Relaxed point defects in Be2Ge2As3P (C2)

Each is one defect in a periodic cell, named by the atoms that it adds and removes. Nearby atoms may have rearranged, and its site needn't be the most stable one. Unless it was free, the lattice is the bulk crystal's, which may come from another functional.

One interstitial H atom (As18Be12Ge12HP6, charge +1), loosely relaxed in r2SCAN:
49
Lattice="5.9919 8.0244 -0.0083 5.9919 -8.0244 -0.0083 4.7479 0 -9.5721" pbc="T T T"
As 10.742 1.429 -9.558
Be 14.922 -0.046 -8.988
Be 8.945 -2.661 -8.924
Be 8.956 2.665 -8.93
As 13.179 4.008 -8.568
As 13.208 -1.393 -8.524
As 7.222 1.286 -8.541
Ge 11.38 -5.329 -7.842
Ge 11.315 -0.089 -7.761
Ge 11.281 5.277 -7.798
P 9.468 -6.651 -7.434
P 9.542 -1.508 -7.189
P 9.549 3.826 -7.195
Ge 7.687 -5.336 -6.614
Ge 7.79 -0.06 -6.607
Ge 7.791 5.254 -6.61
H 3.897 0.904 -6.182
As 5.952 -1.449 -5.862
As 11.874 1.283 -5.847
As 5.88 3.974 -5.843
Be 10.141 -2.667 -5.458
Be 10.145 2.67 -5.457
Be 4.281 -0.339 -5.036
As 8.384 -3.916 -4.78
As 8.367 1.447 -4.798
As 8.328 6.737 -4.758
Be 6.602 -2.713 -4.114
Be 12.571 0.004 -4.135
Be 6.587 2.663 -4.15
As 10.839 -1.377 -3.754
As 4.871 1.284 -3.684
As 10.836 3.961 -3.749
Ge 8.934 -5.449 -2.98
Ge 8.943 -0.076 -2.998
Ge 8.93 5.229 -2.953
P 7.171 -6.868 -2.399
P 7.192 -1.508 -2.411
P 7.155 3.813 -2.398
Ge 5.412 -5.426 -1.828
Ge 5.43 -0.1 -1.775
Ge 5.403 5.27 -1.831
As 3.505 -1.384 -1.059
As 9.496 1.304 -1.083
As 3.518 3.959 -1.067
Be 7.79 -2.668 -0.69
Be 1.771 -0.007 -0.666
Be 7.754 2.661 -0.667
As 5.987 -3.855 -0.06
As 5.98 6.796 -0.025

One interstitial H atom (As18Be12Ge12HP6, charge -1), loosely relaxed in r2SCAN:
49
Lattice="5.9919 8.0244 -0.0083 5.9919 -8.0244 -0.0083 4.7479 0 -9.5721" pbc="T T T"
Be 8.908 2.638 -9.008
Be 8.992 -2.645 -8.942
Be 14.914 0.018 -8.939
As 7.288 -4.016 -8.553
As 13.188 -1.352 -8.518
As 7.186 1.309 -8.529
Ge 11.309 -0.052 -7.786
H 11.093 2.808 -7.755
Ge 11.366 5.3 -7.814
Ge 11.303 -5.386 -7.745
P 9.922 3.533 -7.337
P 9.541 -6.846 -7.2
P 9.543 -1.485 -7.197
Ge 7.924 5.211 -6.662
Ge 7.773 -5.42 -6.619
Ge 7.775 -0.054 -6.611
As 11.889 -3.985 -5.867
As 5.868 -1.357 -5.859
As 11.914 1.245 -5.812
Be 10.139 -2.656 -5.466
Be 4.118 0.019 -5.439
Be 10.179 2.618 -5.407
As 8.356 -3.902 -4.816
As 8.349 1.466 -4.796
As 8.336 6.807 -4.805
Be 6.574 -2.676 -4.17
Be 6.555 2.716 -4.159
Be 12.59 -0.025 -4.111
As 4.837 1.319 -3.754
As 10.827 3.989 -3.756
As 10.828 -1.371 -3.744
Ge 8.927 -5.407 -2.992
Ge 8.924 -0.065 -2.996
Ge 8.925 5.312 -3.009
P 7.167 -6.835 -2.401
P 7.172 -1.523 -2.44
P 7.172 3.861 -2.414
Ge 5.413 -0.088 -1.859
Ge 5.402 -5.397 -1.823
Ge 5.398 5.282 -1.818
As 9.473 -4.031 -1.074
As 3.508 -1.364 -1.073
As 9.491 1.317 -1.078
Be 7.769 -2.624 -0.67
Be 1.765 0.016 -0.666
Be 7.763 2.706 -0.677
As 5.969 1.441 -0.07
As 6.009 -3.884 -0.017
As 5.968 6.821 -0.022

One interstitial H atom (As18Be12Ge12HP6, atomic moments summing to 0.6 μB), loosely relaxed in r2SCAN:
49
Lattice="5.9919 8.0244 -0.0083 5.9919 -8.0244 -0.0083 4.7479 0 -9.5721" pbc="T T T"
Be 8.928 2.653 -9.007
Be 8.98 -2.666 -8.942
Be 14.948 0.016 -8.947
As 13.21 -1.352 -8.553
As 7.253 -4.033 -8.55
As 7.216 1.301 -8.539
Ge 11.32 -5.409 -7.781
Ge 11.311 -0.057 -7.789
Ge 11.36 5.316 -7.809
H 10.821 2.834 -7.585
P 9.717 3.725 -7.269
P 9.555 -6.847 -7.208
P 9.556 -1.501 -7.205
Ge 7.788 -5.417 -6.623
Ge 7.798 -0.058 -6.619
Ge 7.761 5.305 -6.612
As 5.896 -1.357 -5.862
As 5.882 3.985 -5.854
As 11.919 1.262 -5.835
Be 10.14 -2.657 -5.468
Be 4.156 0.018 -5.463
Be 10.181 2.641 -5.408
As 8.367 -3.904 -4.817
As 8.37 1.454 -4.802
As 8.379 6.804 -4.797
Be 6.592 -2.668 -4.163
Be 12.592 -0.02 -4.132
Be 6.584 2.69 -4.149
As 10.844 -1.375 -3.757
As 4.855 1.305 -3.76
As 10.854 3.979 -3.754
Ge 8.948 -5.417 -3.007
Ge 8.949 -0.07 -2.996
Ge 8.951 5.278 -2.999
P 7.186 -6.844 -2.413
P 7.188 -1.514 -2.434
P 7.179 3.853 -2.418
Ge 5.417 -0.091 -1.859
Ge 5.419 -5.413 -1.827
Ge 5.407 5.279 -1.833
As 9.493 -4.041 -1.092
As 3.519 -1.375 -1.076
As 9.506 1.311 -1.081
Be 7.776 -2.653 -0.686
Be 1.786 0.011 -0.68
Be 7.77 2.693 -0.683
As 5.982 1.435 -0.066
As 6.008 -3.894 -0.023
As 5.99 6.816 -0.038

One Ge vacancy (As24Be16Ge15P8), relaxed in r2SCAN:
63
Lattice="0 -10.6992 0 9.6098 0 4.7695 4.862 16.0488 14.3416" pbc="T T T"
Ge 0.621 -2.774 1.806
P 4.735 -6.813 2.412
P 4.789 -1.5 2.395
Ge 3.008 -0.065 2.954
Ge 2.741 -5.658 3.167
As 7.126 -9.411 3.717
As 7.129 -4.068 3.725
Be 5.406 -8.001 4.086
Be 5.382 -2.691 4.129
As 3.612 -3.924 4.736
As 9.62 -6.637 4.809
As 9.6 -1.256 4.777
As 3.631 1.451 4.763
Be 7.829 -5.381 5.429
Be 1.879 -2.677 5.433
Be 7.813 -0.026 5.402
Be 1.925 2.528 5.673
As 6.077 -6.727 5.828
As 6.084 -1.385 5.818
Ge 4.199 -0.08 6.598
Ge 4.205 5.328 6.57
As 10.18 -7.994 6.812
P 8.416 1.139 7.107
P 8.42 -4.176 7.152
P 2.442 3.892 7.196
Ge 6.634 -2.743 7.749
Ge 6.656 2.569 7.712
As 10.745 -1.385 8.504
As 4.759 1.293 8.516
As 4.752 6.645 8.526
Be 9.014 0 8.865
Be 3.024 2.67 8.922
Be 8.777 5.527 8.995
As 7.237 -1.231 9.554
As 7.235 4.061 9.554
Be 5.447 -0.012 10.228
Be 5.452 5.344 10.215
As 9.694 1.319 10.582
As 3.716 3.968 10.622
As 9.74 6.645 10.621
As 3.706 9.324 10.633
Ge 7.806 2.597 11.413
Ge 7.814 7.957 11.37
P 12.037 -1.498 11.946
P 6.051 6.51 11.947
P 6.043 11.848 11.975
Ge 10.279 -0.063 12.529
Ge 4.279 7.936 12.54
Ge 4.273 13.283 12.538
Ge 10.241 5.265 12.554
As 8.353 3.963 13.337
As 8.379 9.331 13.289
Be 6.611 5.354 13.702
Be 12.623 8.028 13.695
Be 6.645 10.702 13.744
As 10.82 6.799 14.349
As 10.849 1.446 14.351
Be 9.043 8.049 15.034
Be 9.039 13.33 15.038
As 7.26 6.691 15.402
As 7.356 11.905 15.507
Ge 11.42 5.273 16.145
Ge 11.39 10.6 16.163
